Relaxed structures: Fm-3m Ag(110) on Pmn21 Te2SO7(010)

10 cells of Ag(110) on 3 of Te2SO7(010), with [1-1-2] along [101]; the film is strained by +4.1% and −0.8% in the plane and −0.7% along its normal. The learned potential PET-MAD placed the film on the substrate, for up to three pairs of terminations. DFT then relaxed up to 6 Å on each side of the interface, with the rest of the substrate held and the rest of the film rigid, and the same atoms of each slab alone.

The interface (Ag80O126S18Te36), relaxed in r2SCAN+rVV10:
260
Lattice="4.5979 8.8242 0 -9.1958 8.8242 0 0 0 48" pbc="T T F"
O -4.279 4.415 6.912
O 0.319 4.415 6.912
O -4.279 13.239 6.912
S -0.27 4.416 8.199
S -4.868 13.24 8.199
S -0.27 13.24 8.199
O -1.135 3.195 8.414
O -5.73 5.638 8.416
O -1.132 5.638 8.416
O -5.733 12.019 8.414
O -1.135 12.019 8.414
O -5.73 14.462 8.416
O -3.867 4.413 9.33
O 0.731 4.413 9.33
O -3.867 13.237 9.33
Te -2.295 2.673 10.183
Te -2.302 6.148 10.191
Te 2.296 6.148 10.191
Te -6.893 11.497 10.183
Te -2.295 11.497 10.183
Te -2.302 14.972 10.191
O -0.623 1.97 10.798
O -5.231 6.855 10.805
O -0.633 6.855 10.805
O -5.221 10.794 10.798
O -0.623 10.794 10.798
O -5.231 15.679 10.805
O -1.781 4.411 10.852
O -6.379 13.235 10.852
O -1.781 13.235 10.852
O -2.92 6.41 12.112
O 1.678 6.41 12.112
O -8.683 8.822 12.142
O -4.085 8.822 12.142
O 0.513 8.822 12.142
O -7.51 11.227 12.106
O -2.912 11.227 12.106
O 1.686 11.227 12.106
O -2.92 15.234 12.112
Te -0.004 1.777 12.712
Te -4.606 7.047 12.718
Te -0.009 7.047 12.718
Te -4.602 10.601 12.712
Te -0.004 10.601 12.712
Te -4.607 15.871 12.718
O -4.462 4.412 13.709
O 0.136 4.412 13.709
O -4.462 13.236 13.709
O -6.175 8.824 13.839
O -1.577 8.824 13.839
O 3.021 8.824 13.839
O -3.496 7.604 14.63
O 1.102 7.604 14.63
O -8.094 10.044 14.63
O -3.496 10.044 14.63
O 1.102 10.044 14.63
O -3.496 16.428 14.63
S -7.258 8.824 14.835
S -2.66 8.824 14.835
S 1.938 8.824 14.835
S -0.361 4.412 15.08
S -4.959 13.236 15.08
S -0.361 13.236 15.08
O -1.197 3.192 15.285
O -5.795 5.632 15.285
O -1.197 5.632 15.285
O -5.795 12.016 15.285
O -1.197 12.016 15.285
O -5.795 14.456 15.285
O -3.876 4.412 16.076
O 0.722 4.412 16.076
O -3.876 13.236 16.076
O -6.761 8.824 16.206
O -2.163 8.824 16.206
O 2.435 8.824 16.206
Te -2.316 2.643 17.183
Te -2.316 6.181 17.183
Te 2.282 6.181 17.183
Te -6.914 11.467 17.183
Te -2.316 11.467 17.183
Te -2.316 15.005 17.183
O -0.596 2.091 17.768
O -1.881 4.412 17.792
O -5.194 6.733 17.768
O -0.596 6.733 17.768
O -5.194 10.915 17.768
O -0.596 10.915 17.768
O -6.479 13.236 17.792
O -1.881 13.236 17.792
O -5.194 15.557 17.768
O -2.895 6.503 19.078
O 1.703 6.503 19.078
O -8.778 8.824 19.053
O -4.18 8.824 19.053
O 0.418 8.824 19.053
O -7.493 11.145 19.078
O -2.895 11.145 19.078
O 1.703 11.145 19.078
O -2.895 15.327 19.078
Te -0.017 1.769 19.663
Te -4.615 7.055 19.663
Te -0.017 7.055 19.663
Te -4.615 10.593 19.663
Te -0.017 10.593 19.663
Te -4.615 15.879 19.663
O -4.462 4.412 20.64
O 0.136 4.412 20.64
O -4.462 13.236 20.64
O -6.175 8.824 20.77
O -1.577 8.824 20.77
O 3.021 8.824 20.77
O -3.496 7.604 21.56
O 1.102 7.604 21.56
O -8.094 10.044 21.56
O -3.496 10.044 21.56
O 1.102 10.044 21.56
O -3.496 16.428 21.56
S -7.258 8.824 21.765
S -2.66 8.824 21.765
S 1.938 8.824 21.765
S -0.361 4.412 22.011
S -4.959 13.236 22.011
S -0.361 13.236 22.011
O -1.197 3.192 22.216
O -5.795 5.632 22.216
O -1.197 5.632 22.216
O -5.795 12.016 22.216
O -1.197 12.016 22.216
O -5.795 14.456 22.216
O -3.876 4.412 23.007
O 0.722 4.412 23.007
O -3.876 13.236 23.007
O -6.759 8.828 23.14
O -2.159 8.834 23.137
O 2.432 8.827 23.141
Te -2.322 2.643 24.116
Te -2.323 6.188 24.119
Te 2.281 6.178 24.116
Te -6.912 11.466 24.113
Te -2.309 11.467 24.119
Te -2.322 15.008 24.103
O -0.623 2.03 24.716
O -1.823 4.415 24.691
O -5.223 6.803 24.697
O -0.625 6.785 24.737
O -5.216 10.851 24.724
O -0.61 10.867 24.726
O -6.4 13.233 24.692
O -1.811 13.242 24.687
O -5.22 15.627 24.718
O -2.937 6.382 26.029
O 1.672 6.369 26.028
O -8.681 8.825 25.966
O -4.078 8.821 25.968
O 0.497 8.818 25.988
O -7.526 11.284 26.018
O -2.92 11.266 26.027
O 1.679 11.268 26.031
O -2.927 15.206 26.016
Te -0.003 1.754 26.608
Te -4.622 7.071 26.602
Te -0.002 7.063 26.629
Te -4.596 10.567 26.612
Te 0.001 10.583 26.623
Te -4.603 15.903 26.611
O -6.206 8.836 27.389
O 2.987 8.835 27.392
O -1.609 8.809 27.478
O -3.476 7.596 28.435
O 1.181 10.039 28.446
O -8.017 10.057 28.432
O -3.411 16.447 28.439
O 1.199 7.598 28.459
O -3.443 10.034 28.459
S -7.143 8.845 28.566
S -2.594 8.804 28.605
S 2.061 8.826 28.576
O -6.434 8.845 29.814
O 2.779 8.833 29.819
O -1.954 8.764 29.892
Ag -6.647 12.97 31.548
Ag -1.136 2.398 31.561
Ag -2.491 5.02 31.555
Ag 1.18 6.78 31.554
Ag -3.869 7.644 31.582
Ag -0.19 9.47 31.574
Ag -5.261 10.351 31.554
Ag -1.598 12.104 31.56
Ag -2.96 14.724 31.557
Ag -4.336 17.362 31.585
Ag 0.03 4.585 32.839
Ag -5.027 5.466 32.849
Ag -4.123 12.53 32.843
Ag -1.329 7.222 32.885
Ag -6.401 8.104 32.896
Ag 2.307 9.005 32.903
Ag -2.757 9.899 32.892
Ag -7.808 10.769 32.861
Ag 0.935 11.657 32.854
Ag -5.488 15.163 32.86
Ag -1.125 2.385 34.346
Ag -2.506 5.027 34.347
Ag 1.18 6.786 34.343
Ag -3.877 7.676 34.348
Ag -0.217 9.445 34.346
Ag -5.274 10.325 34.339
Ag -1.583 12.094 34.348
Ag -6.644 12.967 34.344
Ag -2.968 14.726 34.346
Ag -4.348 17.382 34.347
Ag 0.026 4.587 35.742
Ag -5.031 5.471 35.745
Ag -7.794 10.765 35.75
Ag 0.944 11.648 35.747
Ag -4.116 12.528 35.743
Ag -5.49 15.174 35.748
Ag -1.351 7.233 35.754
Ag -6.413 8.115 35.756
Ag 2.319 9 35.757
Ag -2.739 9.886 35.756
Ag -1.125 2.381 37.17
Ag -2.504 5.029 37.17
Ag 1.174 6.793 37.17
Ag -3.883 7.676 37.17
Ag -0.205 9.441 37.17
Ag -5.263 10.323 37.17
Ag -1.584 12.088 37.17
Ag -6.642 12.97 37.17
Ag -2.964 14.735 37.17
Ag -4.343 17.382 37.17
Ag 0.025 4.586 38.577
Ag -5.033 5.468 38.577
Ag -1.354 7.233 38.577
Ag -6.412 8.116 38.577
Ag 2.324 8.998 38.577
Ag -2.734 9.881 38.577
Ag -7.792 10.763 38.577
Ag 0.944 11.645 38.577
Ag -4.113 12.528 38.577
Ag -5.492 15.175 38.577
Ag -1.125 2.378 40.069
Ag -2.505 5.026 40.069
Ag 1.173 6.791 40.069
Ag -3.884 7.673 40.069
Ag -0.206 9.438 40.069
Ag -5.264 10.32 40.069
Ag -1.585 12.085 40.069
Ag -6.643 12.968 40.069
Ag -2.965 14.732 40.069
Ag -4.344 17.38 40.069
Ag 0.021 4.585 41.365
Ag -5.037 5.468 41.365
Ag -1.358 7.233 41.365
Ag -6.416 8.115 41.365
Ag 2.32 8.998 41.365
Ag -2.738 9.88 41.365
Ag -7.795 10.762 41.365
Ag 0.941 11.645 41.365
Ag -4.117 12.527 41.365
Ag -5.496 15.175 41.365

The strained slab of Fm-3m Ag(110) alone (Ag80), relaxed in r2SCAN+rVV10:
80
Lattice="4.5979 8.8242 0 -9.1958 8.8242 0 0 0 23.04" pbc="T T F"
Ag -1.149 2.379 6.607
Ag -2.526 5.034 6.608
Ag 1.144 6.795 6.607
Ag -3.908 7.677 6.607
Ag -0.232 9.446 6.606
Ag -5.29 10.322 6.605
Ag -1.611 12.088 6.606
Ag -6.671 12.969 6.606
Ag -2.989 14.733 6.605
Ag -4.368 17.38 6.606
Ag 0 4.585 7.902
Ag -5.056 5.467 7.899
Ag -1.378 7.239 7.905
Ag -6.433 8.113 7.9
Ag 2.301 8.997 7.9
Ag -2.759 9.882 7.901
Ag -7.814 10.761 7.9
Ag 0.923 11.647 7.899
Ag -4.138 12.527 7.899
Ag -5.517 15.173 7.9
Ag -1.145 2.376 9.4
Ag -2.523 5.026 9.4
Ag 1.157 6.788 9.4
Ag -3.903 7.671 9.4
Ag -0.224 9.433 9.398
Ag -5.284 10.318 9.398
Ag -1.601 12.081 9.399
Ag -6.66 12.966 9.399
Ag -2.986 14.729 9.397
Ag -4.366 17.378 9.399
Ag 0.009 4.58 10.801
Ag -5.053 5.465 10.797
Ag -1.371 7.228 10.8
Ag -6.431 8.109 10.797
Ag 2.304 8.993 10.8
Ag -2.754 9.877 10.8
Ag -7.808 10.758 10.799
Ag 0.926 11.642 10.799
Ag -4.129 12.523 10.798
Ag -5.508 15.17 10.8
Ag -1.141 2.374 12.24
Ag -2.52 5.021 12.24
Ag 1.158 6.786 12.24
Ag -3.9 7.668 12.24
Ag -0.221 9.433 12.24
Ag -5.279 10.316 12.24
Ag -1.601 12.08 12.24
Ag -6.658 12.963 12.24
Ag -2.98 14.728 12.24
Ag -4.359 17.375 12.24
Ag 0.009 4.579 13.647
Ag -5.049 5.461 13.647
Ag -1.371 7.226 13.647
Ag -6.428 8.108 13.647
Ag 2.308 8.991 13.647
Ag -2.75 9.873 13.647
Ag -7.808 10.756 13.647
Ag 0.928 11.638 13.647
Ag -4.13 12.521 13.647
Ag -5.509 15.168 13.647
Ag -1.142 2.371 15.139
Ag -2.521 5.018 15.139
Ag 1.157 6.783 15.139
Ag -3.901 7.666 15.139
Ag -0.222 9.431 15.139
Ag -5.28 10.313 15.139
Ag -1.602 12.078 15.139
Ag -6.659 12.96 15.139
Ag -2.981 14.725 15.139
Ag -4.361 17.372 15.139
Ag 0.005 4.578 16.435
Ag -5.053 5.461 16.435
Ag -1.375 7.225 16.435
Ag -6.432 8.108 16.435
Ag 2.304 8.99 16.435
Ag -2.754 9.873 16.435
Ag -7.812 10.755 16.435
Ag 0.924 11.637 16.435
Ag -4.133 12.52 16.435
Ag -5.513 15.167 16.435
